Relaxed structures from a DFT study of the reaction B2H6(g) → BH3* + BH3(g) (dissociative adsorption; one BH3 stays on the Ga atom) at the two atoms of one dimer (bare Si and bare Ga) on otherwise H-covered Si(001)-2×1

They can include metastable forms and reference structures, such as a clean host or a free molecule. Learned potentials proposed many of the starting structures, and made any amorphous part.

A slab (B2GaH52Si111, net moment 1 μB), relaxed in r2SCAN+rVV10 with the first 64 atoms held:
166
Lattice="15.3748 0 0 0 15.3748 0 0 0 27.5" pbc="T T F"
H 1.922 0.789 6
H 5.766 0.789 6
H 9.609 0.789 6
H 13.453 0.789 6
H 1.922 3.055 6
H 5.766 3.055 6
H 9.609 3.055 6
H 13.453 3.055 6
H 1.922 4.633 6
H 5.766 4.633 6
H 9.609 4.633 6
H 13.453 4.633 6
H 1.922 6.899 6
H 5.766 6.899 6
H 9.609 6.899 6
H 13.453 6.899 6
H 1.922 8.476 6
H 5.766 8.476 6
H 9.609 8.476 6
H 13.453 8.476 6
H 1.922 10.742 6
H 5.766 10.742 6
H 9.609 10.742 6
H 13.453 10.742 6
H 1.922 12.32 6
H 5.766 12.32 6
H 9.609 12.32 6
H 13.453 12.32 6
H 1.922 14.586 6
H 5.766 14.586 6
H 9.609 14.586 6
H 13.453 14.586 6
Si 1.922 1.922 6.968
Si 5.766 1.922 6.968
Si 9.609 1.922 6.968
Si 13.453 1.922 6.968
Si 1.922 5.766 6.968
Si 5.766 5.766 6.968
Si 9.609 5.766 6.968
Si 13.453 5.766 6.968
Si 1.922 9.609 6.968
Si 5.766 9.609 6.968
Si 9.609 9.609 6.968
Si 13.453 9.609 6.968
Si 1.922 13.453 6.968
Si 5.766 13.453 6.968
Si 9.609 13.453 6.968
Si 13.453 13.453 6.968
Si 0 1.922 8.327
Si 3.844 1.922 8.327
Si 7.687 1.922 8.327
Si 11.531 1.922 8.327
Si 0 5.766 8.327
Si 3.844 5.766 8.327
Si 7.687 5.766 8.327
Si 11.531 5.766 8.327
Si 0 9.609 8.327
Si 3.844 9.609 8.327
Si 7.687 9.609 8.327
Si 11.531 9.609 8.327
Si 0 13.453 8.327
Si 3.844 13.453 8.327
Si 7.687 13.453 8.327
Si 11.531 13.453 8.327
Si 3.875 0 9.683
Si 7.651 0 9.681
Si 11.564 0 9.683
Si 15.342 0 9.683
Si 3.875 3.842 9.68
Si 7.657 3.845 9.685
Si 11.563 3.846 9.687
Si 15.346 3.84 9.678
Si 3.878 7.687 9.684
Si 7.662 7.687 9.693
Si 11.559 7.687 9.691
Si 15.337 7.687 9.688
Si 3.875 11.533 9.681
Si 7.656 11.531 9.683
Si 11.562 11.529 9.687
Si 15.346 11.534 9.678
Si 1.92 0 10.958
Si 9.606 -0.001 10.951
Si 1.922 3.842 10.956
Si 9.607 3.852 10.97
Si 1.921 7.688 10.957
Si 9.613 7.689 10.986
Si 1.922 11.533 10.956
Si 9.605 11.525 10.967
Si 5.763 0 11.123
Si 13.454 -0.001 11.124
Si 5.762 3.838 11.117
Si 13.462 3.835 11.114
Si 5.766 7.687 11.126
Si 13.447 7.688 11.135
Si 5.762 11.536 11.117
Si 13.462 11.538 11.115
Si 1.92 1.922 12.275
Si 9.605 1.918 12.268
Si 1.925 5.764 12.271
Si 9.619 5.769 12.315
Si 1.923 9.611 12.271
Si 9.618 9.61 12.311
Si 1.92 13.453 12.274
Si 9.606 13.456 12.27
Si 5.762 1.921 12.523
Si 13.453 1.919 12.525
Si 13.464 5.746 12.517
Si 5.76 5.754 12.515
Si 5.76 9.62 12.515
Si 13.462 9.628 12.519
Si 5.763 13.454 12.523
Si 13.452 13.454 12.527
Si 0.107 1.921 13.768
Si 3.734 1.921 13.767
Si 7.793 1.919 13.762
Si 11.418 1.901 13.759
Si 11.468 5.687 13.789
Si 0.114 5.762 13.764
Si 3.737 5.761 13.761
Si 7.764 5.767 13.783
Si 0.113 9.614 13.765
Si 3.737 9.614 13.76
Si 7.764 9.607 13.782
Si 11.465 9.686 13.786
Si 0.108 13.453 13.768
Si 3.734 13.453 13.766
Si 7.793 13.455 13.762
Si 11.418 13.469 13.763
Ga 10.705 7.691 14.807
Si 0.718 -0.001 14.988
Si 3.126 -0.001 14.987
Si 8.399 -0.001 14.984
Si 10.807 -0.001 14.985
Si 0.719 3.843 14.987
Si 3.128 3.843 14.987
Si 8.393 3.837 14.987
Si 10.803 3.796 14.989
Si 0.732 7.689 14.975
Si 3.138 7.687 14.974
Si 8.289 7.686 15.013
Si 0.721 11.532 14.988
Si 3.129 11.531 14.986
Si 8.394 11.537 14.987
Si 10.802 11.574 14.994
H 0.184 0 16.382
H 3.662 0 16.381
H 7.861 -0.001 16.377
H 11.346 0.002 16.377
H 0.18 3.848 16.38
H 3.664 3.846 16.381
H 7.866 3.818 16.384
H 11.338 3.785 16.384
H 0.223 7.687 16.378
H 3.666 7.688 16.37
H 0.184 11.528 16.382
H 3.666 11.53 16.379
H 7.863 11.555 16.383
H 11.334 11.58 16.39
H 13.003 6.544 16.724
H 13.106 8.588 16.749
H 11.254 7.627 16.792
B 12.436 7.665 17.074
B 13.041 6.34 18.036
H 12.296 5.463 18.321
H 14.18 6.357 18.372
H 12.497 7.5 18.37

A slab (B2GaH52Si111, net moment 1 μB), relaxed in r2SCAN+rVV10 with the first 64 atoms held:
166
Lattice="15.3748 0 0 0 15.3748 0 0 0 27.5" pbc="T T F"
H 1.922 0.789 6
H 5.766 0.789 6
H 9.609 0.789 6
H 13.453 0.789 6
H 1.922 3.055 6
H 5.766 3.055 6
H 9.609 3.055 6
H 13.453 3.055 6
H 1.922 4.633 6
H 5.766 4.633 6
H 9.609 4.633 6
H 13.453 4.633 6
H 1.922 6.899 6
H 5.766 6.899 6
H 9.609 6.899 6
H 13.453 6.899 6
H 1.922 8.476 6
H 5.766 8.476 6
H 9.609 8.476 6
H 13.453 8.476 6
H 1.922 10.742 6
H 5.766 10.742 6
H 9.609 10.742 6
H 13.453 10.742 6
H 1.922 12.32 6
H 5.766 12.32 6
H 9.609 12.32 6
H 13.453 12.32 6
H 1.922 14.586 6
H 5.766 14.586 6
H 9.609 14.586 6
H 13.453 14.586 6
Si 1.922 1.922 6.968
Si 5.766 1.922 6.968
Si 9.609 1.922 6.968
Si 13.453 1.922 6.968
Si 1.922 5.766 6.968
Si 5.766 5.766 6.968
Si 9.609 5.766 6.968
Si 13.453 5.766 6.968
Si 1.922 9.609 6.968
Si 5.766 9.609 6.968
Si 9.609 9.609 6.968
Si 13.453 9.609 6.968
Si 1.922 13.453 6.968
Si 5.766 13.453 6.968
Si 9.609 13.453 6.968
Si 13.453 13.453 6.968
Si 0 1.922 8.327
Si 3.844 1.922 8.327
Si 7.687 1.922 8.327
Si 11.531 1.922 8.327
Si 0 5.766 8.327
Si 3.844 5.766 8.327
Si 7.687 5.766 8.327
Si 11.531 5.766 8.327
Si 0 9.609 8.327
Si 3.844 9.609 8.327
Si 7.687 9.609 8.327
Si 11.531 9.609 8.327
Si 0 13.453 8.327
Si 3.844 13.453 8.327
Si 7.687 13.453 8.327
Si 11.531 13.453 8.327
Si 3.875 0 9.682
Si 7.651 0 9.68
Si 11.564 0 9.682
Si 15.342 0 9.683
Si 3.875 3.842 9.681
Si 7.655 3.844 9.684
Si 11.561 3.845 9.686
Si 15.347 3.84 9.678
Si 3.878 7.687 9.684
Si 7.663 7.688 9.694
Si 11.56 7.687 9.691
Si 15.337 7.688 9.688
Si 3.875 11.532 9.681
Si 7.656 11.53 9.685
Si 11.562 11.529 9.687
Si 15.347 11.534 9.678
Si 9.606 0.001 10.949
Si 1.921 0 10.958
Si 1.923 3.842 10.956
Si 9.604 3.85 10.966
Si 1.921 7.688 10.957
Si 9.614 7.688 10.987
Si 1.922 11.532 10.957
Si 9.606 11.522 10.969
Si 5.763 0.001 11.122
Si 13.454 0.001 11.123
Si 5.762 3.84 11.119
Si 13.461 3.835 11.112
Si 5.766 7.687 11.127
Si 13.447 7.688 11.135
Si 5.762 11.535 11.119
Si 13.462 11.539 11.113
Si 1.921 1.922 12.273
Si 9.606 1.919 12.269
Si 1.924 5.765 12.271
Si 9.617 5.765 12.31
Si 1.923 9.61 12.273
Si 9.621 9.607 12.317
Si 1.921 13.453 12.273
Si 9.604 13.457 12.265
Si 5.762 1.921 12.523
Si 13.453 1.921 12.525
Si 13.464 5.745 12.513
Si 5.759 5.757 12.52
Si 5.758 9.617 12.519
Si 13.465 9.63 12.517
Si 5.761 13.455 12.522
Si 13.455 13.455 12.523
Si 0.108 1.921 13.766
Si 3.734 1.921 13.765
Si 7.792 1.92 13.761
Si 11.418 1.905 13.761
Si 11.467 5.683 13.778
Si 0.112 5.76 13.761
Si 3.734 5.763 13.764
Si 7.767 5.769 13.786
Si 0.112 9.614 13.766
Si 3.734 9.611 13.765
Si 7.766 9.604 13.785
Si 11.473 9.686 13.791
Si 0.109 13.453 13.768
Si 3.734 13.454 13.765
Si 7.791 13.458 13.758
Si 11.419 13.478 13.753
Ga 10.72 7.681 14.803
Si 0.718 0 14.986
Si 3.126 0 14.986
Si 8.399 0.001 14.983
Si 10.807 0.001 14.983
Si 0.72 3.842 14.985
Si 3.127 3.843 14.985
Si 8.395 3.837 14.987
Si 10.803 3.8 14.991
Si 0.716 7.686 14.978
Si 3.126 7.687 14.981
Si 8.3 7.688 15.02
Si 0.721 11.533 14.988
Si 3.128 11.532 14.986
Si 8.39 11.539 14.983
Si 10.798 11.584 14.977
H 0.183 0 16.381
H 3.662 0.001 16.379
H 7.862 -0.001 16.376
H 0.183 3.845 16.379
H 3.663 3.843 16.379
H 7.866 3.818 16.384
H 11.337 3.797 16.387
H 0.184 7.681 16.375
H 3.655 7.686 16.378
H 0.187 11.533 16.383
H 3.666 11.533 16.379
H 7.869 11.559 16.382
H 11.327 11.608 16.378
H 11.348 15.371 16.375
H 11.584 7.401 16.626
H 13.373 9.606 16.722
H 11.403 9.365 17.258
B 11.537 8.118 17.605
B 12.667 9.445 17.663
H 12.752 8.181 18.069
H 10.772 7.857 18.471
H 12.703 10.14 18.624

A slab (B2GaH52Si111, net moment 1 μB), relaxed in r2SCAN+rVV10 with the first 64 atoms held:
166
Lattice="15.3748 0 0 0 15.3748 0 0 0 27.5" pbc="T T F"
H 1.922 0.789 6
H 5.766 0.789 6
H 9.609 0.789 6
H 13.453 0.789 6
H 1.922 3.055 6
H 5.766 3.055 6
H 9.609 3.055 6
H 13.453 3.055 6
H 1.922 4.633 6
H 5.766 4.633 6
H 9.609 4.633 6
H 13.453 4.633 6
H 1.922 6.899 6
H 5.766 6.899 6
H 9.609 6.899 6
H 13.453 6.899 6
H 1.922 8.476 6
H 5.766 8.476 6
H 9.609 8.476 6
H 13.453 8.476 6
H 1.922 10.742 6
H 5.766 10.742 6
H 9.609 10.742 6
H 13.453 10.742 6
H 1.922 12.32 6
H 5.766 12.32 6
H 9.609 12.32 6
H 13.453 12.32 6
H 1.922 14.586 6
H 5.766 14.586 6
H 9.609 14.586 6
H 13.453 14.586 6
Si 1.922 1.922 6.968
Si 5.766 1.922 6.968
Si 9.609 1.922 6.968
Si 13.453 1.922 6.968
Si 1.922 5.766 6.968
Si 5.766 5.766 6.968
Si 9.609 5.766 6.968
Si 13.453 5.766 6.968
Si 1.922 9.609 6.968
Si 5.766 9.609 6.968
Si 9.609 9.609 6.968
Si 13.453 9.609 6.968
Si 1.922 13.453 6.968
Si 5.766 13.453 6.968
Si 9.609 13.453 6.968
Si 13.453 13.453 6.968
Si 0 1.922 8.327
Si 3.844 1.922 8.327
Si 7.687 1.922 8.327
Si 11.531 1.922 8.327
Si 0 5.766 8.327
Si 3.844 5.766 8.327
Si 7.687 5.766 8.327
Si 11.531 5.766 8.327
Si 0 9.609 8.327
Si 3.844 9.609 8.327
Si 7.687 9.609 8.327
Si 11.531 9.609 8.327
Si 0 13.453 8.327
Si 3.844 13.453 8.327
Si 7.687 13.453 8.327
Si 11.531 13.453 8.327
Si 3.874 0 9.682
Si 7.65 0 9.681
Si 11.563 0 9.683
Si 15.34 0 9.683
Si 3.875 3.842 9.68
Si 7.657 3.845 9.686
Si 11.563 3.845 9.685
Si 15.349 3.84 9.676
Si 3.878 7.687 9.683
Si 7.663 7.688 9.695
Si 11.56 7.687 9.691
Si 15.339 7.688 9.689
Si 3.875 11.533 9.68
Si 7.656 11.529 9.686
Si 11.562 11.53 9.686
Si 15.349 11.535 9.677
Si 1.919 0.001 10.957
Si 9.604 -0.001 10.951
Si 1.923 3.842 10.956
Si 9.609 3.849 10.968
Si 1.923 7.689 10.958
Si 9.615 7.686 10.988
Si 1.923 11.533 10.957
Si 9.608 11.524 10.969
Si 5.761 0 11.122
Si 13.452 0 11.124
Si 5.76 3.838 11.118
Si 13.463 3.831 11.109
Si 5.764 7.688 11.128
Si 13.447 7.687 11.134
Si 5.76 11.536 11.119
Si 13.463 11.543 11.109
Si 1.92 1.922 12.274
Si 9.604 1.917 12.269
Si 1.925 5.764 12.271
Si 9.62 5.766 12.318
Si 1.927 9.612 12.274
Si 9.62 9.607 12.318
Si 1.918 13.455 12.272
Si 9.603 13.456 12.27
Si 5.76 1.92 12.523
Si 13.452 1.92 12.526
Si 13.471 5.74 12.509
Si 5.751 5.755 12.517
Si 5.75 9.619 12.52
Si 13.471 9.635 12.509
Si 5.759 13.455 12.523
Si 13.451 13.455 12.525
Si 0.108 1.922 13.767
Si 3.732 1.922 13.767
Si 7.79 1.917 13.761
Si 11.416 1.901 13.76
Si 11.486 5.665 13.789
Si 0.113 5.759 13.759
Si 3.731 5.765 13.769
Si 7.757 5.755 13.779
Si 0.113 9.616 13.759
Si 3.732 9.613 13.777
Si 7.758 9.612 13.78
Si 11.486 9.708 13.79
Si 0.106 13.455 13.766
Si 3.73 13.456 13.764
Si 7.788 13.455 13.761
Si 11.415 13.473 13.76
Ga 10.705 7.686 14.709
Si 0.716 0.001 14.987
Si 3.124 0.001 14.986
Si 8.397 -0.001 14.985
Si 10.805 -0.001 14.985
Si 0.719 3.843 14.987
Si 3.126 3.843 14.988
Si 8.389 3.832 14.991
Si 10.797 3.788 14.999
Si 0.706 7.688 14.973
Si 3.113 7.687 14.985
Si 8.31 7.681 14.976
Si 0.716 11.534 14.985
Si 3.122 11.539 14.99
Si 8.389 11.538 14.989
Si 10.796 11.585 14.999
H 0.18 0 16.38
H 3.661 -0.001 16.379
H 7.859 -0.001 16.378
H 11.345 -0.001 16.377
H 0.18 3.847 16.379
H 3.663 3.844 16.382
H 7.858 3.819 16.386
H 11.329 3.781 16.393
H 0.17 7.687 16.367
H 3.621 7.68 16.386
H 0.176 11.53 16.378
H 3.651 11.557 16.384
H 7.857 11.551 16.385
H 11.327 11.593 16.394
H 5.995 7.007 17.109
H 6.838 8.874 17.244
H 5.008 9.706 17.538
B 6.591 7.729 17.844
B 5.982 9.352 18.12
H 7.565 7.368 18.422
H 5.731 8.221 18.727
H 6.566 10.071 18.865

A slab (GaH46Si111, net moment 1 μB), relaxed in r2SCAN+rVV10 with the first 64 atoms held:
158
Lattice="15.3748 0 0 0 15.3748 0 0 0 27.5" pbc="T T F"
H 1.922 0.789 6
H 5.766 0.789 6
H 9.609 0.789 6
H 13.453 0.789 6
H 1.922 3.055 6
H 5.766 3.055 6
H 9.609 3.055 6
H 13.453 3.055 6
H 1.922 4.633 6
H 5.766 4.633 6
H 9.609 4.633 6
H 13.453 4.633 6
H 1.922 6.899 6
H 5.766 6.899 6
H 9.609 6.899 6
H 13.453 6.899 6
H 1.922 8.476 6
H 5.766 8.476 6
H 9.609 8.476 6
H 13.453 8.476 6
H 1.922 10.742 6
H 5.766 10.742 6
H 9.609 10.742 6
H 13.453 10.742 6
H 1.922 12.32 6
H 5.766 12.32 6
H 9.609 12.32 6
H 13.453 12.32 6
H 1.922 14.586 6
H 5.766 14.586 6
H 9.609 14.586 6
H 13.453 14.586 6
Si 1.922 1.922 6.968
Si 5.766 1.922 6.968
Si 9.609 1.922 6.968
Si 13.453 1.922 6.968
Si 1.922 5.766 6.968
Si 5.766 5.766 6.968
Si 9.609 5.766 6.968
Si 13.453 5.766 6.968
Si 1.922 9.609 6.968
Si 5.766 9.609 6.968
Si 9.609 9.609 6.968
Si 13.453 9.609 6.968
Si 1.922 13.453 6.968
Si 5.766 13.453 6.968
Si 9.609 13.453 6.968
Si 13.453 13.453 6.968
Si 0 1.922 8.327
Si 3.844 1.922 8.327
Si 7.687 1.922 8.327
Si 11.531 1.922 8.327
Si 0 5.766 8.327
Si 3.844 5.766 8.327
Si 7.687 5.766 8.327
Si 11.531 5.766 8.327
Si 0 9.609 8.327
Si 3.844 9.609 8.327
Si 7.687 9.609 8.327
Si 11.531 9.609 8.327
Si 0 13.453 8.327
Si 3.844 13.453 8.327
Si 7.687 13.453 8.327
Si 11.531 13.453 8.327
Si 3.874 0 9.682
Si 7.65 0 9.68
Si 11.564 0 9.683
Si 15.341 0 9.683
Si 3.875 3.842 9.68
Si 7.657 3.845 9.686
Si 11.562 3.845 9.686
Si 15.347 3.84 9.677
Si 3.878 7.687 9.683
Si 7.663 7.687 9.695
Si 11.559 7.687 9.692
Si 15.337 7.687 9.688
Si 3.875 11.533 9.68
Si 7.657 11.529 9.686
Si 11.562 11.529 9.686
Si 15.347 11.535 9.677
Si 9.605 0 10.95
Si 1.92 0 10.957
Si 1.923 3.842 10.956
Si 9.609 3.851 10.969
Si 1.922 7.687 10.956
Si 9.614 7.687 10.989
Si 1.923 11.533 10.956
Si 9.609 11.524 10.969
Si 5.762 0 11.122
Si 13.453 0 11.124
Si 5.761 3.838 11.117
Si 13.463 3.834 11.112
Si 5.765 7.687 11.127
Si 13.446 7.687 11.135
Si 5.761 11.536 11.117
Si 13.463 11.541 11.112
Si 1.92 1.921 12.273
Si 9.605 1.918 12.268
Si 1.924 5.764 12.27
Si 9.618 5.768 12.32
Si 1.924 9.611 12.27
Si 9.618 9.606 12.32
Si 1.92 13.453 12.273
Si 9.605 13.457 12.268
Si 5.761 1.92 12.522
Si 13.453 1.92 12.525
Si 13.468 5.743 12.514
Si 5.753 5.755 12.516
Si 5.754 9.62 12.516
Si 13.468 9.632 12.514
Si 5.761 13.455 12.522
Si 13.453 13.455 12.525
Si 0.108 1.921 13.767
Si 3.733 1.921 13.765
Si 7.79 1.918 13.759
Si 11.417 1.902 13.76
Si 11.481 5.673 13.794
Si 0.114 5.761 13.762
Si 3.732 5.763 13.764
Si 7.757 5.763 13.785
Si 0.114 9.614 13.761
Si 3.732 9.612 13.764
Si 7.757 9.612 13.785
Si 11.481 9.702 13.794
Si 0.108 13.453 13.767
Si 3.733 13.454 13.765
Si 7.791 13.457 13.759
Si 11.417 13.473 13.759
Ga 10.677 7.687 14.721
Si 0.717 0 14.987
Si 3.125 0 14.986
Si 8.399 0 14.983
Si 10.806 0 14.984
Si 0.72 3.842 14.986
Si 3.127 3.842 14.986
Si 8.389 3.834 14.988
Si 10.796 3.79 14.997
Si 0.715 7.687 14.977
Si 3.125 7.687 14.98
Si 8.28 7.687 15.007
Si 0.72 11.532 14.986
Si 3.127 11.533 14.986
Si 8.389 11.541 14.988
Si 10.797 11.585 14.997
H 0.182 0 16.381
H 3.661 0 16.379
H 7.86 0 16.376
H 11.346 0 16.376
H 0.182 3.845 16.379
H 3.664 3.843 16.379
H 7.859 3.813 16.384
H 11.327 3.78 16.392
H 0.18 7.687 16.372
H 3.656 7.688 16.376
H 0.182 11.529 16.379
H 3.664 11.532 16.379
H 7.859 11.56 16.384
H 11.328 11.596 16.392

A slab (BGaH49Si111, net moment 1 μB), relaxed in r2SCAN+rVV10 with the first 64 atoms held:
162
Lattice="15.3748 0 0 0 15.3748 0 0 0 27.5" pbc="T T F"
H 1.922 0.789 6
H 5.766 0.789 6
H 9.609 0.789 6
H 13.453 0.789 6
H 1.922 3.055 6
H 5.766 3.055 6
H 9.609 3.055 6
H 13.453 3.055 6
H 1.922 4.633 6
H 5.766 4.633 6
H 9.609 4.633 6
H 13.453 4.633 6
H 1.922 6.899 6
H 5.766 6.899 6
H 9.609 6.899 6
H 13.453 6.899 6
H 1.922 8.476 6
H 5.766 8.476 6
H 9.609 8.476 6
H 13.453 8.476 6
H 1.922 10.742 6
H 5.766 10.742 6
H 9.609 10.742 6
H 13.453 10.742 6
H 1.922 12.32 6
H 5.766 12.32 6
H 9.609 12.32 6
H 13.453 12.32 6
H 1.922 14.586 6
H 5.766 14.586 6
H 9.609 14.586 6
H 13.453 14.586 6
Si 1.922 1.922 6.968
Si 5.766 1.922 6.968
Si 9.609 1.922 6.968
Si 13.453 1.922 6.968
Si 1.922 5.766 6.968
Si 5.766 5.766 6.968
Si 9.609 5.766 6.968
Si 13.453 5.766 6.968
Si 1.922 9.609 6.968
Si 5.766 9.609 6.968
Si 9.609 9.609 6.968
Si 13.453 9.609 6.968
Si 1.922 13.453 6.968
Si 5.766 13.453 6.968
Si 9.609 13.453 6.968
Si 13.453 13.453 6.968
Si 0 1.922 8.327
Si 3.844 1.922 8.327
Si 7.687 1.922 8.327
Si 11.531 1.922 8.327
Si 0 5.766 8.327
Si 3.844 5.766 8.327
Si 7.687 5.766 8.327
Si 11.531 5.766 8.327
Si 0 9.609 8.327
Si 3.844 9.609 8.327
Si 7.687 9.609 8.327
Si 11.531 9.609 8.327
Si 0 13.453 8.327
Si 3.844 13.453 8.327
Si 7.687 13.453 8.327
Si 11.531 13.453 8.327
Si 3.877 0 9.684
Si 7.65 0 9.683
Si 11.563 0 9.687
Si 15.343 0 9.686
Si 3.877 3.842 9.682
Si 7.652 3.847 9.687
Si 11.56 3.847 9.688
Si 15.35 3.842 9.68
Si 3.878 7.687 9.684
Si 7.648 7.688 9.688
Si 11.56 7.687 9.685
Si 15.348 7.688 9.683
Si 3.878 11.532 9.682
Si 7.652 11.528 9.687
Si 11.561 11.528 9.687
Si 15.351 11.532 9.681
Si 1.923 -0.001 10.96
Si 9.606 0.001 10.956
Si 1.925 3.844 10.959
Si 9.608 3.855 10.967
Si 1.925 7.687 10.961
Si 9.607 7.69 10.958
Si 1.926 11.529 10.96
Si 9.608 11.524 10.966
Si 5.764 -0.001 11.129
Si 13.452 -0.001 11.128
Si 5.76 3.845 11.127
Si 13.459 3.832 11.11
Si 5.759 7.687 11.133
Si 13.454 7.687 11.115
Si 5.761 11.528 11.128
Si 13.459 11.541 11.111
Si 1.923 1.922 12.275
Si 9.601 1.927 12.273
Si 1.928 5.764 12.276
Si 9.577 5.787 12.303
Si 1.93 9.608 12.278
Si 9.587 9.595 12.302
Si 1.924 13.452 12.275
Si 9.601 13.451 12.273
Si 5.764 1.923 12.529
Si 13.456 1.924 12.535
Si 5.761 5.759 12.533
Si 13.472 5.757 12.51
Si 5.765 9.612 12.534
Si 13.473 9.615 12.512
Si 13.456 13.45 12.535
Si 5.764 13.45 12.53
Si 11.458 5.718 13.734
Si 11.462 9.657 13.742
Si 0.113 1.922 13.772
Si 3.733 1.924 13.771
Si 7.794 1.935 13.772
Si 11.415 1.925 13.758
Si 0.113 5.76 13.764
Si 3.733 5.77 13.777
Si 7.762 5.832 13.811
Si 7.771 9.544 13.807
Si 0.115 9.612 13.764
Si 3.736 9.602 13.78
Si 3.733 13.449 13.772
Si 7.794 13.439 13.772
Si 0.114 13.451 13.772
Si 11.415 13.452 13.759
Ga 10.391 7.691 14.759
Si 0.72 -0.001 14.991
Si 3.128 0 14.989
Si 8.396 -0.001 14.989
Si 10.8 0.002 14.995
Si 0.721 3.843 14.992
Si 3.129 3.846 14.994
Si 10.777 3.847 15.005
Si 8.372 3.873 14.995
Si 0.709 7.686 14.98
Si 3.115 7.686 15.006
Si 0.722 11.529 14.991
Si 3.13 11.527 14.995
Si 8.374 11.501 14.996
Si 10.778 11.532 15.005
Si 8.039 7.687 15.273
H 3.662 0.001 16.383
H 7.864 -0.001 16.383
H 11.348 0.003 16.383
H 0.175 3.845 16.381
H 3.661 3.84 16.388
H 7.86 3.833 16.394
H 11.341 3.833 16.385
H 0.156 7.684 16.367
H 3.608 7.683 16.409
H 0.176 11.527 16.381
H 3.662 11.536 16.388
H 7.859 11.538 16.393
H 11.34 11.549 16.386
H 0.181 15.373 16.383
H 5.961 7.831 16.727
B 7.125 7.731 17.065
H 7.389 6.681 17.605
H 7.554 8.716 17.622

A slab (BGaH49Si111, net moment 1 μB), relaxed in r2SCAN+rVV10 with the first 64 atoms held:
162
Lattice="15.3748 0 0 0 15.3748 0 0 0 27.5" pbc="T T F"
H 1.922 0.789 6
H 5.766 0.789 6
H 9.609 0.789 6
H 13.453 0.789 6
H 1.922 3.055 6
H 5.766 3.055 6
H 9.609 3.055 6
H 13.453 3.055 6
H 1.922 4.633 6
H 5.766 4.633 6
H 9.609 4.633 6
H 13.453 4.633 6
H 1.922 6.899 6
H 5.766 6.899 6
H 9.609 6.899 6
H 13.453 6.899 6
H 1.922 8.476 6
H 5.766 8.476 6
H 9.609 8.476 6
H 13.453 8.476 6
H 1.922 10.742 6
H 5.766 10.742 6
H 9.609 10.742 6
H 13.453 10.742 6
H 1.922 12.32 6
H 5.766 12.32 6
H 9.609 12.32 6
H 13.453 12.32 6
H 1.922 14.586 6
H 5.766 14.586 6
H 9.609 14.586 6
H 13.453 14.586 6
Si 1.922 1.922 6.968
Si 5.766 1.922 6.968
Si 9.609 1.922 6.968
Si 13.453 1.922 6.968
Si 1.922 5.766 6.968
Si 5.766 5.766 6.968
Si 9.609 5.766 6.968
Si 13.453 5.766 6.968
Si 1.922 9.609 6.968
Si 5.766 9.609 6.968
Si 9.609 9.609 6.968
Si 13.453 9.609 6.968
Si 1.922 13.453 6.968
Si 5.766 13.453 6.968
Si 9.609 13.453 6.968
Si 13.453 13.453 6.968
Si 0 1.922 8.327
Si 3.844 1.922 8.327
Si 7.687 1.922 8.327
Si 11.531 1.922 8.327
Si 0 5.766 8.327
Si 3.844 5.766 8.327
Si 7.687 5.766 8.327
Si 11.531 5.766 8.327
Si 0 9.609 8.327
Si 3.844 9.609 8.327
Si 7.687 9.609 8.327
Si 11.531 9.609 8.327
Si 0 13.453 8.327
Si 3.844 13.453 8.327
Si 7.687 13.453 8.327
Si 11.531 13.453 8.327
Si 3.876 0 9.685
Si 7.65 0 9.684
Si 11.562 0 9.688
Si 15.343 0.001 9.687
Si 3.875 3.842 9.681
Si 7.651 3.847 9.687
Si 11.561 3.846 9.687
Si 15.349 3.844 9.682
Si 3.877 7.687 9.683
Si 7.648 7.688 9.686
Si 11.563 7.687 9.683
Si 15.349 7.687 9.684
Si 3.877 11.532 9.683
Si 7.653 11.529 9.687
Si 11.562 11.529 9.688
Si 15.35 11.532 9.682
Si 1.923 -0.001 10.961
Si 9.605 0 10.958
Si 1.925 3.845 10.961
Si 9.609 3.851 10.965
Si 1.926 7.687 10.963
Si 9.61 7.69 10.952
Si 1.926 11.529 10.961
Si 9.61 11.525 10.965
Si 13.451 0 11.129
Si 5.758 3.843 11.124
Si 13.456 3.835 11.116
Si 5.758 7.686 11.13
Si 13.455 7.688 11.116
Si 5.761 11.528 11.127
Si 13.458 11.539 11.115
Si 5.764 15.373 11.129
Si 1.922 1.922 12.275
Si 9.599 1.926 12.274
Si 1.929 5.765 12.279
Si 9.579 5.786 12.293
Si 1.933 9.608 12.28
Si 9.592 9.594 12.295
Si 9.601 13.45 12.274
Si 1.923 13.451 12.275
Si 5.762 1.922 12.529
Si 13.455 1.925 12.537
Si 5.758 5.757 12.527
Si 13.47 5.764 12.52
Si 5.764 9.611 12.531
Si 13.473 9.613 12.518
Si 5.763 13.449 12.53
Si 13.456 13.45 12.536
Si 11.446 5.721 13.738
Si 11.457 9.644 13.745
Si 0.113 1.922 13.773
Si 3.732 1.925 13.772
Si 7.791 1.934 13.773
Si 11.413 1.925 13.76
Si 0.116 5.763 13.769
Si 3.735 5.771 13.78
Si 7.763 5.83 13.793
Si 7.774 9.54 13.794
Si 0.118 9.609 13.768
Si 3.74 9.602 13.781
Si 3.733 13.449 13.772
Si 7.793 13.436 13.773
Si 11.415 13.45 13.76
Si 0.114 13.45 13.773
Ga 10.36 7.695 14.777
Si 0.72 -0.001 14.991
Si 3.128 -0.001 14.989
Si 10.799 0 14.997
Si 0.722 3.844 14.993
Si 3.131 3.847 14.996
Si 10.77 3.846 15.008
Si 8.367 3.877 14.991
Si 0.72 7.686 14.987
Si 3.129 7.686 15.013
Si 0.724 11.529 14.992
Si 3.133 11.527 14.996
Si 8.373 11.493 14.992
Si 10.777 11.527 15.003
Si 8.395 15.373 14.99
Si 7.996 7.68 15.264
H 3.662 0.001 16.383
H 7.863 -0.001 16.384
H 11.346 0.002 16.385
H 0.177 3.844 16.383
H 3.663 3.839 16.389
H 11.334 3.834 16.388
H 7.849 3.852 16.389
H 0.165 7.686 16.373
H 3.636 7.685 16.411
H 0.179 11.528 16.382
H 3.664 11.537 16.389
H 7.857 11.519 16.39
H 11.333 11.542 16.387
H 0.182 15.373 16.384
H 6.221 6.67 16.834
H 6.199 8.702 16.793
B 6.864 7.695 16.949
H 7.587 7.727 17.914
